Relaxed structures: Pbcm PbO(100) on P42/mnm SnO2(101)

1 cell of PbO(100) on 1 of SnO2(101), with [001] along [010]; the film is strained by +4.2% and +0.6% in the plane and −0.6% along its normal. The learned potential PET-MAD placed the film on the substrate, for up to three pairs of terminations. DFT then relaxed up to 6 Å on each side of the interface, with the rest of the substrate held and the rest of the film rigid, and the same atoms of each slab alone.

The interface (44 O, 16 Pb and 14 Sn atoms), relaxed in r2SCAN+rVV10:
74
Lattice="4.7519 0 0 0 5.7317 0 0 0 53.76" pbc="T T F"
O 0.876 0.989 6.619
O 1.494 3.851 6.618
Sn 2.195 2.227 7.491
Sn 0.182 5.092 7.492
O 3.286 0.513 8.19
O 3.84 3.379 8.192
O 1.455 2.027 9.372
O 0.92 4.892 9.374
Sn 2.407 0.357 10.098
Sn 4.72 3.222 10.099
O 3.825 1.568 10.919
O 3.3 4.433 10.918
O 1.452 0.232 11.947
O 0.923 3.098 11.947
Sn 0 1.436 12.759
Sn 2.376 4.302 12.759
O 3.3 2.64 13.571
O 3.828 5.506 13.571
O 0.923 1.306 14.604
O 1.452 4.172 14.604
Sn 2.376 2.51 15.416
Sn 0 5.376 15.416
O 3.3 0.848 16.228
O 3.828 3.714 16.228
O 1.452 2.38 17.261
O 0.923 5.246 17.261
Sn 2.376 0.718 18.073
Sn 0 3.584 18.073
O 3.828 1.922 18.885
O 3.3 4.788 18.885
O 1.452 0.59 19.919
O 0.923 3.455 19.92
Sn 0.025 1.794 20.729
Sn 2.348 4.66 20.73
O 3.82 0.13 21.485
O 3.308 3 21.486
O 0.916 1.642 22.634
O 1.458 4.507 22.645
Sn 2.525 2.793 23.345
Sn 4.601 5.666 23.348
O 3.296 1.194 24.226
O 3.825 4.062 24.241
Pb 0.04 2.662 26.644
Pb 2.431 5.29 26.67
O 2.529 3.081 27.237
O 0.067 4.845 27.265
O 2.49 0.247 28.803
O 0.105 1.976 28.792
Pb 2.432 2.433 29.354
Pb 0.037 5.535 29.368
Pb 0.048 2.964 32.579
Pb 2.421 5.598 32.578
O 2.424 3.419 33.15
O 0.045 5.149 33.155
O 2.422 0.557 34.7
O 0.043 2.283 34.704
Pb 0.046 0.103 35.28
Pb 2.42 2.743 35.279
Pb 0.048 2.964 38.458
Pb 2.421 5.598 38.457
O 2.424 3.419 39.028
O 0.045 5.149 39.033
O 2.422 0.557 40.579
O 0.043 2.283 40.583
Pb 0.046 0.103 41.159
Pb 2.42 2.743 41.158
Pb 0.053 2.953 44.375
Pb 2.429 5.597 44.371
O 2.42 3.41 44.939
O 0.046 5.141 44.94
O 2.425 0.54 46.496
O 0.048 2.277 46.496
Pb 0.051 0.085 47.059
Pb 2.427 2.73 47.059

The strained slab of Pbcm PbO(100) alone (16 O and 16 Pb atoms), relaxed in r2SCAN+rVV10:
32
Lattice="4.7519 0 0 0 5.7317 0 0 0 33.6" pbc="T T F"
Pb 4.591 3.053 6.612
Pb 2.219 5.704 6.602
O 2.288 3.516 7.173
O 4.667 5.247 7.172
O 2.287 0.653 8.72
O 4.658 2.379 8.732
Pb 4.599 0.191 9.289
Pb 2.22 2.838 9.297
Pb 2.237 0.164 12.517
Pb 4.616 3.261 12.518
O 2.24 3.716 13.088
O 4.613 5.447 13.093
O 2.238 0.854 14.639
O 4.611 2.58 14.643
Pb 4.614 0.401 15.219
Pb 2.237 3.04 15.218
Pb 2.237 0.164 18.396
Pb 4.616 3.261 18.397
O 2.24 3.716 18.967
O 4.613 5.447 18.972
O 2.238 0.854 20.518
O 4.611 2.58 20.521
Pb 4.614 0.401 21.098
Pb 2.237 3.04 21.097
Pb 2.246 0.163 24.31
Pb 4.622 3.25 24.313
O 2.236 3.707 24.878
O 4.614 5.438 24.879
O 2.241 0.838 26.435
O 4.617 2.575 26.435
Pb 4.619 0.383 26.998
Pb 2.244 3.027 26.998
